Relaxed surfaces of Ti2Si3S (Cmcm)

Miller indices refer to the conventional cell with roughly a = 3.4 Å, b = 29.3 Å, c = 3.5 Å. A slab's termination, or an adsorbate's site, needn't be the most stable one. Unless it was free, the lattice is the bulk crystal's, which may come from another functional.

A (010) slab with H added as an adsorbate (HS8Si24Ti16), relaxed in r2SCAN with the first 24 atoms held:
49
Lattice="0 7.0018 0 -6.9503 -3.5009 0 0 0 27.2325" pbc="T T F"
S -3.475 0.875 6.047
S 0 0.875 6.047
S -3.475 4.376 6.047
S 0 4.376 6.047
Ti -5.213 -0.875 6.949
Ti -1.738 -0.875 6.949
Ti -5.213 2.626 6.949
Ti -1.738 2.626 6.949
Si -5.213 -2.626 8.953
Si -3.475 -0.875 8.96
Si -5.213 0.875 8.953
Si -1.738 0.875 8.953
Si -3.475 2.626 8.96
Si 0 2.626 8.96
Si -1.738 4.376 8.953
Si 0 6.127 8.96
Ti -3.475 0.875 10.963
Ti 0 0.875 10.963
Ti -3.475 4.376 10.963
Ti 0 4.376 10.963
Si -5.213 -0.875 11.567
Si -1.738 -0.875 11.567
Si -5.213 2.626 11.567
Si -1.738 2.626 11.567
Si -5.215 -2.625 13.163
Si -5.215 0.875 13.163
Si -1.735 0.875 13.163
Si -1.735 4.376 13.163
Ti -3.475 -0.875 13.767
Ti -3.474 2.626 13.767
Ti 0 2.626 13.778
Ti 0 6.127 13.772
Si -5.214 -0.875 15.797
Si -1.738 -0.875 15.766
Si -3.475 0.875 15.761
Si 0 0.877 15.792
Si -5.212 2.626 15.766
Si -1.735 2.626 15.797
Si -3.475 4.376 15.761
Si 0 4.375 15.792
Ti -1.793 0.81 17.772
Ti -5.156 0.941 17.772
Ti -5.156 4.31 17.772
Ti -1.793 4.442 17.772
S -3.491 -0.875 18.714
S -3.458 2.626 18.714
S 0 2.626 18.707
S 0 6.127 18.728
H 0.001 2.626 20.058
